Relaxed structures from a DFT study of P on Ge's site at the perfect screw dislocation in Ge (Fd-3m)

They can include metastable forms and reference structures, such as a clean host or a free molecule. Learned potentials proposed many of the starting structures, and made any amorphous part.

The defect in the dipole's cell (Ge575P, charge -1), relaxed in r2SCAN:
576
Lattice="21.2816 -19.7002 2.0054 20.7081 19.7002 -2.014 0 0 16.0607" pbc="T T T"
Ge 30.152 10.281 -0.968
Ge 13.864 6.899 -0.659
Ge 27.811 7.04 -0.713
Ge 13.87 9.358 -0.728
Ge 27.826 9.491 -0.735
Ge 16.188 10.198 -0.583
Ge 23.17 10.287 -0.552
Ge 16.189 12.657 -0.563
Ge 25.485 13.596 -0.596
Ge 18.55 6.132 -0.481
Ge 25.502 6.196 -0.528
Ge 20.863 6.98 -0.462
Ge 20.855 9.439 -0.514
Ge 23.167 12.748 -0.513
Ge 18.502 13.503 -0.483
Ge 18.482 15.961 -0.363
Ge 23.21 2.884 -0.3
Ge 18.587 3.675 -0.329
Ge 20.788 16.817 -0.332
Ge 20.727 19.272 -0.093
Ge 16.45 0.375 -0.023
Ge 40.825 0.395 -0.039
Ge 14.194 -0.483 0.07
Ge 5.843 0.48 0.075
Ge 36.087 3.609 0.093
P 32.245 3.862 0.099
Ge 5.714 2.926 0.346
Ge 25.757 -3.656 0.41
Ge 14.12 -2.944 0.387
Ge 30.117 0.546 0.364
Ge 28.076 -2.804 0.565
Ge 8.044 3.672 0.6
Ge 11.839 -3.872 0.672
Ge 8.047 6.151 0.718
Ge 11.821 -6.291 0.759
Ge 30.456 -6.969 0.864
Ge 10.357 9.419 1
Ge 31.312 9.561 1.03
Ge 9.462 -6.963 1.096
Ge 10.362 6.954 1.079
Ge 31.258 7.141 1.059
Ge 32.769 -6.163 1.212
Ge 12.693 10.195 1.229
Ge 32.758 -3.678 1.308
Ge 28.936 6.314 1.312
Ge 26.665 10.304 1.319
Ge 7.07 -2.769 1.438
Ge 12.756 2.792 1.403
Ge 15.05 6.101 1.4
Ge 17.363 9.395 1.44
Ge 24.342 9.475 1.443
Ge 26.67 12.77 1.363
Ge 15.002 13.503 1.412
Ge 35.08 -2.9 1.516
Ge 28.787 3.893 1.452
Ge 17.37 6.937 1.499
Ge 24.342 7.016 1.489
Ge 19.678 10.24 1.491
Ge 19.672 12.698 1.519
Ge 21.985 13.544 1.517
Ge 4.756 -3.637 1.562
Ge 15.072 3.639 1.566
Ge 22.031 6.165 1.558
Ge 21.959 16.001 1.646
Ge 10.765 -0.566 1.676
Ge 34.963 -0.425 1.75
Ge 19.758 2.851 1.715
Ge 26.571 2.913 1.656
Ge 22.061 3.705 1.701
Ge 26.625 0.448 1.928
Ge 37.301 0.362 1.898
Ge 17.543 -0.457 2.046
Ge 24.37 -0.409 2.009
Ge 2.299 0.437 1.963
Ge 12.98 0.37 1.986
Ge 19.843 0.398 1.995
Ge 6.981 -0.335 2.105
Ge 20.07 -16.85 2.227
Ge 37.16 2.808 2.171
Ge 22.366 -15.987 2.266
Ge 22.231 -3.708 2.305
Ge 17.596 -2.915 2.282
Ge 22.327 -13.53 2.414
Ge 19.951 -7.011 2.438
Ge 22.265 -6.164 2.449
Ge 15.29 -3.759 2.395
Ge 24.535 -2.854 2.35
Ge 4.551 3.742 2.363
Ge 15.341 -13.639 2.55
Ge 17.662 -12.782 2.461
Ge 24.639 -12.685 2.497
Ge 17.643 -10.319 2.524
Ge 24.634 -10.225 2.535
Ge 19.961 -9.471 2.474
Ge 15.301 -6.214 2.532
Ge 26.955 -6.92 2.616
Ge 10.629 -2.89 2.62
Ge 26.949 -9.378 2.676
Ge 29.305 -3.651 2.694
Ge 9.206 3.014 2.73
Ge 32.273 3.904 2.661
Ge 12.969 -9.484 2.755
Ge 12.986 -7.035 2.753
Ge 29.292 -6.123 2.813
Ge 9.108 0.605 3.035
Ge 30.082 0.63 2.999
Ge 32.474 6.306 2.967
Ge 30.141 10.33 3.102
Ge 33.975 -7.049 3.216
Ge 8.293 -6.115 3.181
Ge 11.548 6.11 3.156
Ge 8.317 -3.644 3.291
Ge 30.051 3.05 3.329
Ge 11.551 3.643 3.315
Ge 13.863 9.396 3.29
Ge 27.818 9.516 3.324
Ge 31.611 -2.891 3.351
Ge 13.871 6.93 3.362
Ge 27.796 7.062 3.367
Ge 16.186 10.218 3.421
Ge 16.177 12.681 3.432
Ge 25.482 13.583 3.41
Ge 36.266 -3.726 3.529
Ge 18.544 6.123 3.534
Ge 25.49 6.212 3.509
Ge 20.853 9.432 3.499
Ge 23.168 10.279 3.465
Ge 23.166 12.738 3.5
Ge 18.495 13.515 3.526
Ge 3.553 -2.839 3.626
Ge 16.267 2.815 3.635
Ge 20.857 6.973 3.554
Ge 18.475 15.975 3.643
Ge 38.583 -2.91 3.654
Ge 18.578 3.664 3.688
Ge 25.475 3.756 3.664
Ge 20.781 16.824 3.679
Ge 23.194 2.89 3.752
Ge 38.533 -0.451 3.867
Ge 27.949 -0.341 3.882
Ge 33.94 0.399 3.897
Ge 40.835 0.399 3.939
Ge 20.705 19.279 3.938
Ge 3.392 -0.394 3.96
Ge 21.002 -0.428 4.034
Ge 16.311 0.366 4
Ge 23.283 0.434 4.007
Ge 13.993 -0.497 4.12
Ge 5.647 0.463 4.054
Ge 23.532 -16.81 4.245
Ge 18.8 -16.034 4.218
Ge 18.763 -3.736 4.306
Ge 21.067 -2.882 4.283
Ge 31.751 -0.568 4.303
Ge 36.038 3.652 4.29
Ge 18.831 -13.58 4.442
Ge 21.149 -12.728 4.432
Ge 18.788 -6.194 4.44
Ge 25.741 -3.641 4.422
Ge 14.12 -2.942 4.403
Ge 33.706 2.835 4.375
Ge 5.723 2.925 4.361
Ge 25.81 -13.502 4.506
Ge 21.135 -10.267 4.483
Ge 16.477 -9.492 4.55
Ge 23.455 -9.422 4.527
Ge 16.474 -7.034 4.524
Ge 23.45 -6.959 4.481
Ge 28.055 -2.774 4.548
Ge 14.146 -12.784 4.627
Ge 25.77 -6.11 4.578
Ge 28.13 -12.684 4.682
Ge 14.159 -10.327 4.698
Ge 28.129 -10.227 4.698
Ge 11.786 -3.68 4.652
Ge 7.996 3.861 4.654
Ge 8.003 6.281 4.748
Ge 11.777 -6.157 4.766
Ge 30.464 -6.987 4.884
Ge 30.458 -9.446 4.958
Ge 31.306 7.042 5.041
Ge 10.363 9.426 5.016
Ge 31.335 9.489 5.042
Ge 10.359 6.969 5.087
Ge 9.45 -6.92 5.152
Ge 32.819 -6.294 5.213
Ge 32.83 -3.872 5.289
Ge 29.002 6.191 5.318
Ge 12.692 10.208 5.273
Ge 26.642 10.335 5.35
Ge 7.079 -2.81 5.422
Ge 12.772 2.751 5.446
Ge 15.05 6.086 5.412
Ge 17.364 9.396 5.443
Ge 26.65 12.787 5.393
Ge 15.016 13.484 5.435
Ge 35.105 -2.92 5.546
Ge 28.972 3.716 5.462
Ge 17.368 6.934 5.512
Ge 24.33 7.021 5.52
Ge 24.332 9.48 5.469
Ge 19.681 10.241 5.502
Ge 19.676 12.701 5.525
Ge 21.991 13.55 5.527
Ge 4.762 -3.658 5.564
Ge 15.084 3.619 5.587
Ge 22.022 6.171 5.58
Ge 9.083 0.555 5.679
Ge 19.744 2.854 5.741
Ge 26.664 2.927 5.663
Ge 22.041 3.713 5.736
Ge 21.968 16.01 5.651
Ge 35.182 -0.446 5.821
Ge 37.448 0.375 5.936
Ge 26.82 0.477 5.914
Ge 17.537 -0.461 6.013
Ge 6.867 -0.382 5.969
Ge 24.506 -0.392 6.021
Ge 2.296 0.434 6.023
Ge 19.819 0.398 5.986
Ge 20.005 -16.847 6.197
Ge 12.871 0.328 6.156
Ge 37.253 2.818 6.24
Ge 22.325 -15.997 6.251
Ge 22.244 -3.692 6.325
Ge 17.588 -2.916 6.29
Ge 22.325 -13.54 6.425
Ge 15.285 -3.766 6.415
Ge 24.555 -2.84 6.376
Ge 4.54 3.739 6.359
Ge 17.653 -12.759 6.475
Ge 24.64 -12.694 6.51
Ge 17.647 -10.3 6.54
Ge 24.629 -10.236 6.548
Ge 19.965 -9.458 6.493
Ge 19.958 -6.999 6.457
Ge 15.303 -6.222 6.54
Ge 22.274 -6.152 6.466
Ge 15.332 -13.595 6.581
Ge 26.949 -6.952 6.623
Ge 9.211 2.885 6.596
Ge 12.974 -9.49 6.738
Ge 26.955 -9.418 6.683
Ge 12.979 -7.031 6.718
Ge 29.274 -3.666 6.673
Ge 32.492 3.646 6.688
Ge 29.274 -6.134 6.819
Ge 10.63 -3.015 6.786
Ge 31.732 -0.614 6.941
Ge 32.522 6.116 6.913
Ge 10.735 -0.607 7.066
Ge 30.16 10.278 7.109
Ge 8.268 -6.103 7.228
Ge 31.623 -3.029 7.219
Ge 11.528 6.102 7.162
Ge 33.976 -7.035 7.283
Ge 8.275 -3.639 7.35
Ge 11.515 3.632 7.294
Ge 27.817 7.049 7.328
Ge 13.872 9.358 7.298
Ge 27.827 9.499 7.307
Ge 30.199 2.9 7.434
Ge 13.865 6.9 7.369
Ge 16.19 10.197 7.433
Ge 16.194 12.653 7.444
Ge 25.482 13.6 7.445
Ge 36.288 -3.759 7.541
Ge 25.51 6.201 7.515
Ge 20.853 9.443 7.519
Ge 23.168 10.291 7.488
Ge 23.163 12.752 7.522
Ge 18.505 13.502 7.539
Ge 3.573 -2.841 7.63
Ge 18.549 6.136 7.553
Ge 20.862 6.983 7.578
Ge 38.594 -2.917 7.676
Ge 16.284 2.823 7.665
Ge 18.586 3.679 7.717
Ge 25.529 3.745 7.677
Ge 18.491 15.959 7.654
Ge 20.794 16.818 7.69
Ge 33.879 0.321 7.806
Ge 23.226 2.891 7.758
Ge 38.555 -0.465 7.927
Ge 20.741 19.273 7.924
Ge 3.533 -0.392 7.978
Ge 20.981 -0.425 8.025
Ge 27.853 -0.39 8.033
Ge 16.452 0.376 8.011
Ge 23.281 0.433 7.978
Ge 40.833 0.4 7.979
Ge 14.196 -0.484 8.104
Ge 5.848 0.475 8.101
Ge 23.515 -16.807 8.24
Ge 18.859 -16.023 8.255
Ge 18.757 -3.731 8.319
Ge 21.062 -2.879 8.295
Ge 30.07 0.559 8.319
Ge 36.084 3.617 8.334
Ge 21.151 -12.724 8.441
Ge 25.752 -3.662 8.439
Ge 14.121 -2.945 8.421
Ge 5.719 2.923 8.363
Ge 18.837 -13.569 8.45
Ge 25.81 -13.504 8.528
Ge 21.141 -10.265 8.496
Ge 23.458 -9.422 8.54
Ge 16.466 -7.037 8.543
Ge 23.451 -6.962 8.496
Ge 18.781 -6.191 8.455
Ge 33.778 2.736 8.533
Ge 14.144 -12.779 8.648
Ge 16.473 -9.496 8.569
Ge 25.771 -6.125 8.589
Ge 28.071 -2.816 8.585
Ge 8.047 3.669 8.622
Ge 28.123 -12.666 8.748
Ge 14.145 -10.311 8.716
Ge 28.124 -10.213 8.743
Ge 11.84 -3.874 8.706
Ge 8.048 6.148 8.747
Ge 11.825 -6.294 8.795
Ge 30.46 -6.977 8.893
Ge 30.461 -9.441 8.974
Ge 31.359 6.945 9.019
Ge 10.357 9.414 9.03
Ge 31.367 9.415 9.043
Ge 10.363 6.949 9.107
Ge 9.468 -6.966 9.157
Ge 32.777 -6.179 9.242
Ge 32.786 -3.702 9.339
Ge 28.997 6.278 9.31
Ge 12.693 10.185 9.259
Ge 12.755 2.788 9.431
Ge 29.024 3.862 9.419
Ge 15.048 6.101 9.43
Ge 26.671 10.299 9.362
Ge 26.671 12.766 9.402
Ge 15.024 13.445 9.44
Ge 7.068 -2.773 9.481
Ge 17.365 6.942 9.529
Ge 24.353 7.015 9.53
Ge 17.359 9.401 9.468
Ge 24.346 9.475 9.481
Ge 19.674 10.243 9.521
Ge 19.668 12.701 9.549
Ge 21.979 13.549 9.549
Ge 4.752 -3.634 9.597
Ge 35.128 -2.974 9.562
Ge 15.067 3.639 9.598
Ge 22.04 6.166 9.595
Ge 10.764 -0.568 9.711
Ge 26.736 2.918 9.671
Ge 21.954 16.006 9.677
Ge 35.042 -0.533 9.8
Ge 19.771 2.854 9.758
Ge 22.081 3.707 9.754
Ge 37.35 0.351 9.938
Ge 24.383 -0.399 10.042
Ge 2.311 0.437 9.984
Ge 12.98 0.367 10.02
Ge 19.847 0.4 10.031
Ge 26.644 0.452 9.96
Ge 17.545 -0.458 10.079
Ge 6.979 -0.337 10.139
Ge 20.07 -16.843 10.214
Ge 37.358 2.805 10.225
Ge 22.367 -15.984 10.267
Ge 22.237 -3.702 10.336
Ge 17.596 -2.916 10.314
Ge 22.323 -13.528 10.44
Ge 15.29 -3.765 10.428
Ge 24.542 -2.847 10.38
Ge 4.562 3.743 10.378
Ge 17.657 -12.771 10.492
Ge 24.636 -12.684 10.524
Ge 19.964 -9.465 10.506
Ge 19.955 -7.006 10.468
Ge 22.268 -6.159 10.479
Ge 15.339 -13.618 10.591
Ge 17.647 -10.311 10.557
Ge 24.633 -10.224 10.563
Ge 26.955 -6.922 10.645
Ge 15.303 -6.222 10.565
Ge 26.949 -9.38 10.705
Ge 29.314 -3.657 10.716
Ge 10.627 -2.893 10.654
Ge 12.987 -9.505 10.783
Ge 12.989 -7.054 10.786
Ge 29.295 -6.128 10.839
Ge 9.201 3.013 10.76
Ge 32.614 3.601 10.835
Ge 30.103 0.592 10.961
Ge 32.57 6.07 10.952
Ge 9.106 0.605 11.069
Ge 30.189 10.219 11.122
Ge 8.3 -6.132 11.235
Ge 11.545 6.108 11.186
Ge 33.979 -7.062 11.25
Ge 8.318 -3.653 11.336
Ge 30.255 2.988 11.341
Ge 11.548 3.64 11.341
Ge 13.861 9.393 11.324
Ge 27.844 9.478 11.348
Ge 31.63 -2.908 11.367
Ge 13.868 6.927 11.393
Ge 27.846 7.019 11.378
Ge 25.478 13.583 11.442
Ge 25.527 6.196 11.533
Ge 20.849 9.435 11.529
Ge 16.186 10.207 11.461
Ge 23.163 10.282 11.495
Ge 16.181 12.664 11.48
Ge 23.161 12.741 11.531
Ge 36.314 -3.812 11.551
Ge 18.541 6.127 11.563
Ge 20.855 6.976 11.582
Ge 18.496 13.507 11.563
Ge 38.608 -2.934 11.682
Ge 3.548 -2.835 11.66
Ge 16.262 2.813 11.663
Ge 18.571 3.666 11.716
Ge 25.593 3.741 11.687
Ge 18.479 15.965 11.685
Ge 20.782 16.821 11.719
Ge 23.272 2.89 11.782
Ge 38.579 -0.477 11.893
Ge 27.978 -0.352 11.903
Ge 34.057 0.278 11.926
Ge 3.389 -0.39 11.992
Ge 16.308 0.363 12.031
Ge 23.301 0.435 12.043
Ge 40.872 0.39 11.967
Ge 20.71 19.275 11.981
Ge 21.014 -0.424 12.066
Ge 5.644 0.465 12.085
Ge 23.548 -16.809 12.248
Ge 13.991 -0.504 12.151
Ge 18.932 -16.028 12.257
Ge 18.767 -3.736 12.337
Ge 21.072 -2.88 12.314
Ge 31.796 -0.572 12.263
Ge 36.258 3.621 12.289
Ge 14.117 -2.951 12.434
Ge 5.715 2.927 12.391
Ge 18.84 -13.574 12.472
Ge 25.811 -13.501 12.532
Ge 21.154 -12.721 12.464
Ge 21.141 -10.262 12.515
Ge 23.453 -6.956 12.511
Ge 18.79 -6.195 12.472
Ge 25.746 -3.642 12.45
Ge 16.48 -9.499 12.587
Ge 23.46 -9.418 12.558
Ge 16.476 -7.04 12.557
Ge 25.773 -6.109 12.607
Ge 28.064 -2.782 12.571
Ge 34.048 2.663 12.592
Ge 14.172 -12.801 12.667
Ge 28.131 -12.686 12.71
Ge 14.166 -10.344 12.737
Ge 28.127 -10.23 12.728
Ge 11.783 -3.694 12.683
Ge 7.992 3.86 12.685
Ge 11.78 -6.176 12.793
Ge 8.001 6.28 12.779
Ge 30.459 -6.993 12.915
Ge 30.456 -9.451 12.987
Ge 10.359 9.426 13.049
Ge 31.375 6.84 13.078
Ge 10.357 6.967 13.118
Ge 31.376 9.354 13.087
Ge 9.476 -6.998 13.176
Ge 32.814 -6.307 13.244
Ge 32.827 -3.889 13.319
Ge 12.688 10.206 13.308
Ge 15.047 6.085 13.443
Ge 29.028 6.152 13.354
Ge 26.65 10.319 13.363
Ge 26.655 12.775 13.412
Ge 7.074 -2.805 13.454
Ge 12.766 2.749 13.475
Ge 29.14 3.685 13.491
Ge 17.365 6.933 13.545
Ge 24.34 7.014 13.532
Ge 17.361 9.395 13.485
Ge 24.336 9.473 13.488
Ge 19.678 10.24 13.535
Ge 15.015 13.464 13.49
Ge 4.758 -3.656 13.597
Ge 35.149 -3.056 13.56
Ge 15.078 3.617 13.614
Ge 22.028 6.168 13.6
Ge 19.674 12.7 13.563
Ge 21.988 13.55 13.561
Ge 9.079 0.557 13.712
Ge 26.778 2.91 13.714
Ge 22.052 3.71 13.738
Ge 21.966 16.01 13.69
Ge 35.269 -0.635 13.806
Ge 19.75 2.852 13.754
Ge 37.483 0.342 13.948
Ge 26.858 0.464 13.948
Ge 17.537 -0.464 14.041
Ge 6.862 -0.377 14.003
Ge 19.819 0.396 14.012
Ge 24.528 -0.391 14.054
Ge 2.299 0.435 14.062
Ge 20.114 -16.854 14.223
Ge 12.867 0.325 14.182
Ge 37.451 2.807 14.228
Ge 22.398 -15.995 14.279
Ge 17.586 -2.921 14.319
Ge 15.283 -3.774 14.445
Ge 22.25 -3.692 14.354
Ge 24.564 -2.839 14.407
Ge 4.545 3.742 14.402
Ge 22.337 -13.537 14.453
Ge 17.661 -12.765 14.519
Ge 24.647 -12.689 14.54
Ge 19.968 -9.459 14.527
Ge 19.961 -7 14.488
Ge 22.277 -6.151 14.497
Ge 15.348 -13.633 14.62
Ge 17.651 -10.307 14.578
Ge 24.633 -10.232 14.578
Ge 15.298 -6.232 14.571
Ge 9.204 2.885 14.632
Ge 26.957 -9.416 14.713
Ge 26.949 -6.951 14.654
Ge 29.264 -3.666 14.704
Ge 12.971 -9.509 14.765
Ge 12.974 -7.045 14.751
Ge 29.271 -6.133 14.849
Ge 10.63 -3.018 14.811
Ge 31.704 -0.611 14.9
Ge 10.732 -0.609 15.094
Ge 8.273 -6.117 15.227
Ge 31.609 -3.019 15.237
Ge 33.989 2.632 15.174
Ge 11.526 6.103 15.195
Ge 32.465 6.119 15.193
Ge 33.97 -7.037 15.319
Ge 11.512 3.632 15.325
Ge 8.278 -3.649 15.365
Ge 36.287 -3.784 15.605
Ge 33.907 0.22 15.649
Ge 38.589 -2.927 15.717
Ge 3.571 -2.84 15.665
Ge 16.282 2.822 15.688
Ge 30.092 2.93 15.683
Ge 25.508 3.739 15.665
Ge 38.546 -0.474 15.965
Ge 3.529 -0.391 16.017
Ge 23.281 0.427 16.001
Ge 20.979 -0.431 16.051
Ge 27.882 -0.371 16.078
Ge 23.525 -16.808 16.294
Ge 18.999 -16.026 16.272
Ge 18.753 -3.738 16.348
Ge 21.059 -2.886 16.323
Ge 18.861 -13.575 16.482
Ge 21.167 -12.719 16.474
Ge 21.149 -10.262 16.527
Ge 23.455 -6.959 16.528
Ge 18.774 -6.201 16.485
Ge 25.812 -13.501 16.56
Ge 16.456 -9.517 16.604
Ge 23.464 -9.418 16.572
Ge 16.456 -7.051 16.574
Ge 25.775 -6.119 16.621
Ge 14.114 -12.822 16.703
Ge 28.124 -12.663 16.78
Ge 14.115 -10.333 16.75
Ge 28.124 -10.21 16.775
Ge 30.46 -9.435 17.007
